Relaxed point defects in Ba2PdS2F2 (Cmcm)

Each is one defect in a periodic cell, named by the atoms that it adds and removes. Nearby atoms may have rearranged, and its site needn't be the most stable one. Unless it was free, the lattice is the bulk crystal's, which may come from another functional.

O in place of one F atom (Ba16F15OPd8S16, charge +1), loosely relaxed in HSE06:
56
Lattice="-9.0322 -2.9926 5.875 9.0322 2.9926 5.875 0 11.9703 0" pbc="T T T"
S 1.162 1.22 1.379
S 1.56 7.095 1.446
S -1.515 1.066 1.464
S -1.42 7.113 1.457
F -4.458 2.996 2.918
F -4.417 6 2.934
Pd 0.072 5.956 2.91
Pd -0.017 11.872 2.924
F -4.523 9.007 3.164
Ba -6.271 -1.289 4.332
Ba 3.026 1.494 4.321
Ba -2.769 7.503 4.344
Ba -2.908 1.518 4.381
Ba 6.149 4.505 4.372
Ba -6.012 4.568 4.391
S -1.409 4.813 4.384
S 1.557 4.811 4.365
Ba 3.008 7.497 4.403
Ba 6.153 10.496 4.394
S -1.489 10.751 4.426
S 1.507 10.808 4.377
F -4.467 -0.082 5.789
F 4.545 2.939 5.835
Pd 0.075 5.966 5.842
F 4.597 5.958 5.847
Pd -8.968 2.983 5.85
F -4.44 3.022 5.85
F -4.497 6.209 5.859
F 4.556 8.964 5.874
Pd 0.023 11.924 5.853
F 4.522 11.917 5.875
O -6.29 -1.989 7.101
S -1.456 1.073 7.322
S 1.509 1.095 7.307
Ba -5.981 1.44 7.309
Ba 2.996 4.443 7.283
Ba -2.889 4.473 7.327
S -1.415 7.125 7.289
S 1.552 7.123 7.315
Ba 6.155 7.418 7.313
Ba -2.925 10.402 7.322
Ba -6.228 7.331 7.419
Ba 2.972 10.384 7.366
Ba 6.045 13.356 7.367
F -4.415 8.843 8.719
F -4.44 -0.015 8.782
F -4.434 2.977 8.781
F 4.506 2.976 8.789
F -4.506 5.963 8.776
Pd 0.067 5.991 8.78
Pd 0.027 11.916 8.779
S -1.414 4.835 10.247
S -1.494 10.721 10.183
S 1.558 4.87 10.254
S 1.533 10.863 10.308
Pd -0.068 11.87 11.702

O in place of one F atom (Ba16F15OPd8S16, atomic moments summing to 0.8 μB), loosely relaxed in HSE06:
56
Lattice="-9.0322 -2.9926 5.875 9.0322 2.9926 5.875 0 11.9703 0" pbc="T T T"
S 1.171 1.224 1.37
S 1.563 7.085 1.447
S -1.513 1.058 1.457
S -1.423 7.103 1.457
F -4.466 2.983 2.909
Pd 0.073 5.889 2.933
F -4.418 6.009 2.938
Pd -0.011 11.881 2.919
F -4.494 9.005 3.197
Ba -6.252 -1.284 4.334
Ba 3.014 1.526 4.321
S -1.463 4.704 4.322
S 1.611 4.695 4.295
Ba -2.903 1.544 4.374
Ba 6.145 4.512 4.37
Ba -6.026 4.561 4.383
Ba 2.969 7.448 4.408
Ba -2.713 7.456 4.353
Ba 6.152 10.482 4.39
S -1.483 10.772 4.417
S 1.516 10.829 4.371
F -4.444 -0.091 5.787
Pd -8.969 2.976 5.845
F 4.536 2.951 5.845
F 4.589 5.943 5.846
Pd 0.07 5.964 5.844
F -4.416 3.035 5.852
F -4.501 6.229 5.853
F 4.524 8.954 5.862
Pd 0.031 11.926 5.853
F 4.512 11.927 5.88
O -6.284 -1.993 7.092
S -1.456 1.046 7.324
S 1.516 1.084 7.318
Ba -5.977 1.453 7.31
Ba -2.867 4.527 7.313
Ba 2.943 4.483 7.273
Ba 6.155 7.421 7.312
Ba -2.913 10.366 7.321
S -1.477 7.235 7.353
S 1.596 7.226 7.373
Ba -6.221 7.326 7.42
Ba 2.969 10.359 7.372
Ba 6.028 13.357 7.376
Pd 0.061 6.047 8.75
F -4.437 8.852 8.741
F -4.414 -0.027 8.773
F -4.397 2.986 8.765
F 4.49 2.991 8.774
F -4.543 5.951 8.789
Pd 0.032 11.911 8.785
S -1.422 4.832 10.242
S 1.564 4.866 10.25
S -1.495 10.726 10.193
S 1.543 10.872 10.315
Pd -0.065 11.874 11.701

O in place of one F atom (Ba16F15OPd8S16, charge -1), relaxed in HSE06:
56
Lattice="-9.0322 -2.9926 5.875 9.0322 2.9926 5.875 0 11.9703 0" pbc="T T T"
S -1.491 1.154 1.452
S 1.486 1.171 1.477
S -1.501 7.095 1.459
S 1.468 7.102 1.465
F -4.475 -0.003 2.925
Pd 0.002 0.018 2.926
F 4.482 3.006 2.948
Pd -0.014 5.972 2.936
F 4.497 5.993 2.932
F 4.543 12.009 3.038
Ba -2.923 1.573 4.402
Ba 2.924 1.556 4.418
Ba -6.123 4.544 4.418
Ba 6.076 4.541 4.392
S -1.501 4.845 4.407
S 1.492 4.858 4.405
Ba -3.001 7.575 4.447
Ba 2.921 7.558 4.37
Ba 6.11 10.526 4.415
S 1.483 10.849 4.398
S -1.487 10.857 4.379
Ba -5.933 -1.55 4.476
Pd -0.008 0.011 5.865
F -4.495 0.107 5.869
F -4.529 2.993 5.871
F 4.511 2.995 5.88
F -4.505 5.883 5.87
Pd -0.004 5.973 5.876
F 4.495 5.985 5.87
O -4.454 8.976 5.872
F 4.502 8.972 5.861
Pd 9.022 8.957 5.873
F 4.522 11.97 5.873
S -1.504 1.149 7.337
S 1.485 1.132 7.338
Ba -6.115 1.431 7.331
Ba -2.93 4.409 7.338
S 1.49 7.098 7.341
Ba 6.067 7.427 7.347
Ba -5.936 7.545 7.265
Ba -2.991 10.384 7.289
Ba 2.92 10.42 7.326
Ba 6.124 13.413 7.325
Ba 2.931 4.403 7.373
S -1.486 7.088 7.36
F 4.54 11.936 8.701
Pd -0.012 0.011 8.804
F -4.486 5.983 8.815
Pd 0.001 5.966 8.815
F 4.499 5.982 8.814
F 4.47 8.955 8.796
S -1.499 4.83 10.279
S 1.49 4.839 10.285
S 1.467 10.824 10.254
S -1.491 10.857 10.29
Pd 0.01 0.018 11.742
